Relaxed structures from a DFT study of the Al adatom on Al/Lu-terminated C15 Al2Lu(110)

They can include metastable forms and reference structures, such as a clean host or a free molecule. Learned potentials proposed many of the starting structures, and made any amorphous part.

The clean face (16 Al and 8 Lu atoms), relaxed in r2SCAN with the first 8 atoms held:
24
Lattice="5.4473 0 0 0 7.7037 0 0 0 25" pbc="T T F"
Al 2.724 0.963 6.5
Al 0 4.815 6.5
Lu 0 1.926 7.862
Lu 2.724 3.852 7.862
Al 1.362 6.741 7.862
Al 4.085 6.741 7.862
Al 2.724 0.963 9.224
Al 0 4.815 9.224
Lu 0 0.017 10.619
Al 1.362 2.889 10.601
Al 4.085 2.889 10.601
Lu 2.724 5.76 10.619
Al 2.724 0.963 11.96
Al 0 4.815 11.96
Lu 0 1.923 13.301
Lu 2.724 3.855 13.301
Al 1.362 6.741 13.326
Al 4.085 6.741 13.326
Al 2.724 0.914 14.814
Al 0 4.863 14.814
Lu 0 0.072 15.92
Lu 2.724 5.706 15.92
Al 1.362 2.889 16.008
Al 4.085 2.889 16.008

A slab (64 Al and 32 Lu atoms), relaxed in r2SCAN with the first 32 atoms held:
96
Lattice="10.8946 -7.7037 0 10.8946 7.7037 0 0 0 25" pbc="T T F"
Al 5.447 -2.889 6.5
Al 10.895 -2.889 6.5
Al 16.342 -2.889 6.5
Al 2.724 0.963 6.5
Al 8.171 0.963 6.5
Al 13.618 0.963 6.5
Al 19.066 0.963 6.5
Al 10.895 4.815 6.5
Lu 10.895 -5.778 7.862
Lu 8.171 -3.852 7.862
Lu 13.618 -3.852 7.862
Al 1.362 -0.963 7.862
Al 4.085 -0.963 7.862
Al 6.809 -0.963 7.862
Al 9.533 -0.963 7.862
Al 12.257 -0.963 7.862
Al 14.98 -0.963 7.862
Al 17.704 -0.963 7.862
Lu 5.447 1.926 7.862
Lu 10.895 1.926 7.862
Lu 16.342 1.926 7.862
Lu 8.171 3.852 7.862
Lu 13.618 3.852 7.862
Al 9.533 6.741 7.862
Al 5.447 -2.889 9.224
Al 10.895 -2.889 9.224
Al 16.342 -2.889 9.224
Al 2.724 0.963 9.224
Al 8.171 0.963 9.224
Al 13.618 0.963 9.224
Al 19.066 0.963 9.224
Al 10.895 4.815 9.224
Lu 10.895 -7.686 10.623
Al 6.809 -4.815 10.598
Al 9.533 -4.815 10.598
Al 12.256 -4.815 10.598
Lu 8.171 -1.944 10.623
Lu 13.618 -1.944 10.623
Lu 5.447 0.018 10.623
Lu 10.895 0.018 10.623
Lu 16.342 0.018 10.623
Al 4.085 2.889 10.598
Al 6.809 2.889 10.598
Al 9.533 2.889 10.598
Al 12.257 2.889 10.598
Al 14.98 2.889 10.598
Lu 8.171 5.76 10.623
Lu 13.618 5.76 10.623
Al 5.447 -2.889 11.962
Al 10.895 -2.889 11.962
Al 16.342 -2.889 11.962
Al 2.724 0.963 11.962
Al 8.171 0.963 11.962
Al 13.618 0.963 11.962
Al 19.066 0.963 11.962
Al 10.895 4.814 11.962
Lu 10.895 -5.78 13.3
Lu 8.171 -3.849 13.3
Lu 13.618 -3.849 13.3
Al 1.362 -0.963 13.325
Al 4.085 -0.963 13.325
Al 6.809 -0.963 13.325
Al 9.533 -0.963 13.325
Al 12.257 -0.963 13.325
Al 14.98 -0.963 13.325
Al 17.704 -0.963 13.325
Lu 5.447 1.923 13.3
Lu 10.895 1.923 13.3
Lu 16.342 1.923 13.3
Lu 8.171 3.854 13.3
Lu 13.618 3.854 13.3
Al 9.533 6.741 13.325
Al 5.447 -2.84 14.817
Al 10.895 -2.84 14.817
Al 16.342 -2.84 14.817
Al 2.724 0.914 14.817
Al 8.171 0.914 14.817
Al 13.618 0.914 14.817
Al 19.066 0.914 14.817
Al 10.895 4.864 14.817
Lu 10.895 -7.633 15.921
Lu 8.171 -1.996 15.921
Lu 13.618 -1.996 15.921
Lu 5.447 0.07 15.921
Lu 10.895 0.07 15.921
Lu 16.342 0.07 15.921
Lu 8.171 5.708 15.921
Lu 13.618 5.708 15.921
Al 6.809 -4.815 16.009
Al 9.533 -4.815 16.009
Al 12.256 -4.815 16.009
Al 4.085 2.889 16.009
Al 6.809 2.889 16.009
Al 9.533 2.889 16.009
Al 12.257 2.889 16.009
Al 14.98 2.889 16.009

A slab (65 Al and 32 Lu atoms), relaxed in r2SCAN with the first 32 atoms held:
97
Lattice="10.8946 -7.7037 0 10.8946 7.7037 0 0 0 25" pbc="T T F"
Al 5.447 -2.889 6.5
Al 10.895 -2.889 6.5
Al 16.342 -2.889 6.5
Al 2.724 0.963 6.5
Al 8.171 0.963 6.5
Al 13.618 0.963 6.5
Al 19.066 0.963 6.5
Al 10.895 4.815 6.5
Lu 10.895 -5.778 7.862
Lu 8.171 -3.852 7.862
Lu 13.618 -3.852 7.862
Al 1.362 -0.963 7.862
Al 4.085 -0.963 7.862
Al 6.809 -0.963 7.862
Al 9.533 -0.963 7.862
Al 12.257 -0.963 7.862
Al 14.98 -0.963 7.862
Al 17.704 -0.963 7.862
Lu 5.447 1.926 7.862
Lu 10.895 1.926 7.862
Lu 16.342 1.926 7.862
Lu 8.171 3.852 7.862
Lu 13.618 3.852 7.862
Al 9.533 6.741 7.862
Al 5.447 -2.889 9.224
Al 10.895 -2.889 9.224
Al 16.342 -2.889 9.224
Al 2.724 0.963 9.224
Al 8.171 0.963 9.224
Al 13.618 0.963 9.224
Al 19.066 0.963 9.224
Al 10.895 4.815 9.224
Lu 10.901 -7.684 10.618
Al 9.53 -4.813 10.601
Al 12.256 -4.815 10.597
Al 14.979 -4.812 10.601
Lu 8.166 -1.943 10.625
Lu 13.613 -1.939 10.613
Lu 5.447 0.015 10.633
Lu 10.888 0.02 10.618
Lu 16.342 0.018 10.616
Al 6.811 2.892 10.601
Al 9.533 2.888 10.597
Al 12.259 2.89 10.601
Al 14.982 2.888 10.602
Al 17.702 2.888 10.602
Lu 8.176 5.764 10.613
Lu 13.623 5.76 10.625
Al 16.342 -2.881 11.929
Al 5.447 -2.893 11.967
Al 10.887 -2.883 11.962
Al 2.731 0.968 11.97
Al 8.163 0.968 11.97
Al 13.618 0.963 11.966
Al 19.066 0.963 11.966
Al 10.902 4.821 11.962
Lu 10.888 -5.785 13.292
Lu 8.165 -3.852 13.304
Lu 13.598 -3.852 13.291
Al 1.363 -0.964 13.332
Al 4.087 -0.965 13.334
Al 6.807 -0.965 13.334
Al 9.531 -0.964 13.332
Al 12.256 -0.963 13.326
Al 14.976 -0.963 13.319
Al 17.707 -0.963 13.319
Lu 5.447 1.923 13.333
Lu 10.901 1.918 13.292
Lu 16.342 1.907 13.317
Lu 8.191 3.852 13.291
Lu 13.624 3.852 13.304
Al 9.533 6.74 13.326
Al 16.342 -2.906 14.636
Al 5.447 -2.851 14.825
Al 10.891 -2.829 14.822
Al 2.725 0.912 14.846
Al 8.169 0.912 14.846
Al 13.614 0.919 14.814
Al 19.069 0.918 14.814
Al 10.898 4.875 14.822
Lu 10.895 -7.62 15.921
Lu 8.171 -2.003 15.932
Lu 5.447 0.053 15.922
Lu 10.894 0.083 15.921
Lu 13.618 5.701 15.932
Al 9.53 -4.814 16.015
Al 12.24 -4.815 15.975
Al 14.967 -4.747 16.043
Lu 13.666 -2.005 15.979
Lu 16.342 0.025 15.985
Al 9.549 2.889 15.975
Al 12.259 2.89 16.015
Al 14.979 2.876 16.023
Al 17.704 2.876 16.023
Al 6.822 2.957 16.043
Lu 8.123 5.698 15.979
Al 16.341 -2.68 17.274

A slab (65 Al and 32 Lu atoms), relaxed in r2SCAN with the first 32 atoms held:
97
Lattice="10.8946 -7.7037 0 10.8946 7.7037 0 0 0 25" pbc="T T F"
Al 5.447 -2.889 6.5
Al 10.895 -2.889 6.5
Al 16.342 -2.889 6.5
Al 2.724 0.963 6.5
Al 8.171 0.963 6.5
Al 13.618 0.963 6.5
Al 19.066 0.963 6.5
Al 10.895 4.815 6.5
Lu 10.895 -5.778 7.862
Lu 8.171 -3.852 7.862
Lu 13.618 -3.852 7.862
Al 1.362 -0.963 7.862
Al 4.085 -0.963 7.862
Al 6.809 -0.963 7.862
Al 9.533 -0.963 7.862
Al 12.257 -0.963 7.862
Al 14.98 -0.963 7.862
Al 17.704 -0.963 7.862
Lu 5.447 1.926 7.862
Lu 10.895 1.926 7.862
Lu 16.342 1.926 7.862
Lu 8.171 3.852 7.862
Lu 13.618 3.852 7.862
Al 9.533 6.741 7.862
Al 5.447 -2.889 9.224
Al 10.895 -2.889 9.224
Al 16.342 -2.889 9.224
Al 2.724 0.963 9.224
Al 8.171 0.963 9.224
Al 13.618 0.963 9.224
Al 19.066 0.963 9.224
Al 10.895 4.815 9.224
Lu 10.897 -7.686 10.625
Al 9.533 -4.814 10.599
Al 12.258 -4.814 10.603
Al 14.979 -4.814 10.603
Lu 8.169 -1.943 10.613
Lu 13.618 -1.944 10.636
Lu 5.445 0.018 10.625
Lu 10.896 0.016 10.617
Lu 16.341 0.016 10.617
Al 6.809 2.89 10.599
Al 9.536 2.887 10.594
Al 12.259 2.888 10.596
Al 14.978 2.888 10.596
Al 17.701 2.887 10.594
Lu 8.173 5.76 10.613
Lu 13.618 5.757 10.618
Al 5.441 -2.887 11.958
Al 10.901 -2.892 11.967
Al 16.335 -2.892 11.967
Al 2.723 0.967 11.968
Al 8.172 0.961 11.957
Al 13.618 0.96 11.962
Al 19.064 0.961 11.957
Al 10.901 4.816 11.958
Lu 10.891 -5.783 13.315
Lu 8.149 -3.844 13.279
Al 1.364 -0.962 13.326
Al 4.083 -0.962 13.326
Al 6.808 -0.964 13.319
Al 9.533 -0.965 13.32
Al 12.257 -0.964 13.328
Al 14.98 -0.964 13.328
Al 17.704 -0.965 13.32
Lu 5.45 1.921 13.315
Lu 10.906 1.919 13.293
Lu 16.33 1.919 13.293
Lu 8.193 3.859 13.279
Lu 13.618 3.859 13.299
Al 9.533 6.739 13.319
Lu 13.618 -3.859 13.353
Al 5.44 -2.84 14.812
Al 10.877 -2.834 14.813
Al 16.359 -2.834 14.812
Al 2.724 0.924 14.822
Al 8.185 0.906 14.806
Al 13.618 0.921 14.808
Al 19.051 0.906 14.805
Al 10.901 4.864 14.812
Lu 10.882 -7.636 15.93
Lu 8.164 -2.004 15.913
Lu 5.459 0.068 15.93
Lu 10.894 0.075 15.929
Lu 16.342 0.075 15.929
Lu 8.177 5.699 15.913
Lu 13.618 5.706 15.928
Al 9.478 -4.816 15.973
Al 12.175 -4.847 16.027
Lu 13.619 -1.973 15.977
Al 4.165 2.858 16.028
Al 6.863 2.887 15.974
Al 9.549 2.887 15.999
Al 12.261 2.888 16.011
Al 14.976 2.888 16.011
Al 17.687 2.887 15.999
Al 13.615 -3.98 18.073
